Relaxed crystal structures

Tb(SeO3)Cl (Pnma), relaxed in r2SCAN+rVV10:
{"group": "Pnma", "cell": {"a": 7.128, "b": 6.946, "c": 8.844}, "sites": [["Tb", "4c", 0.1059, 0.25, 0.0384], ["Se", "4c", 0.2042, 0.25, 0.6322], ["Cl", "4c", 0.4485, 0.25, 0.1807], ["O", "4c", 0.2515, 0.25, 0.8175], ["O", "8d", 0.1464, 0.5731, 0.0667]]}

Tb(SO3)Cl (Pnma), relaxed in r2SCAN+rVV10:
{"group": "Pnma", "cell": {"a": 7.197, "b": 6.845, "c": 8.595}, "sites": [["Tb", "4c", 0.1154, 0.25, 0.0381], ["S", "4c", 0.2312, 0.25, 0.6328], ["Cl", "4c", 0.4469, 0.25, 0.183], ["O", "4c", 0.2552, 0.25, 0.8071], ["O", "8d", 0.1406, 0.5803, 0.0739]]}

Ho(TeO3)Cl (Pnma), relaxed in r2SCAN+rVV10:
{"group": "Pnma", "cell": {"a": 7.226, "b": 6.904, "c": 9.038}, "sites": [["Ho", "4c", 0.0917, 0.25, 0.036], ["Te", "4c", 0.1775, 0.25, 0.6298], ["Cl", "4c", 0.4323, 0.25, 0.1878], ["O", "4c", 0.2401, 0.25, 0.8281], ["O", "8d", 0.1481, 0.5658, 0.064]]}

Sc(SeO3)Cl (Pnma), relaxed in r2SCAN+rVV10:
{"group": "Pnma", "cell": {"a": 6.954, "b": 6.53, "c": 8.411}, "sites": [["Sc", "4c", 0.0944, 0.25, 0.0377], ["Se", "4c", 0.2009, 0.25, 0.6362], ["Cl", "4c", 0.433, 0.25, 0.1868], ["O", "4c", 0.2483, 0.25, 0.8316], ["O", "8d", 0.1392, 0.5673, 0.0686]]}

Tb(SeO3)Br (Pnma), relaxed in r2SCAN+rVV10:
{"group": "Pnma", "cell": {"a": 7.301, "b": 6.914, "c": 9.055}, "sites": [["Tb", "4c", 0.1083, 0.25, 0.0284], ["Se", "4c", 0.2133, 0.25, 0.6346], ["Br", "4c", 0.4613, 0.25, 0.1745], ["O", "4c", 0.2581, 0.25, 0.8162], ["O", "8d", 0.1397, 0.5729, 0.0703]]}

Tb(SeO3)I (Pnma), relaxed in r2SCAN+rVV10:
{"group": "Pnma", "cell": {"a": 7.683, "b": 6.845, "c": 9.335}, "sites": [["Tb", "4c", 0.1104, 0.25, 0.0125], ["Se", "4c", 0.2266, 0.25, 0.6334], ["I", "4c", 0.4678, 0.25, 0.1701], ["O", "4c", 0.2622, 0.25, 0.811], ["O", "8d", 0.1305, 0.5719, 0.0726]]}
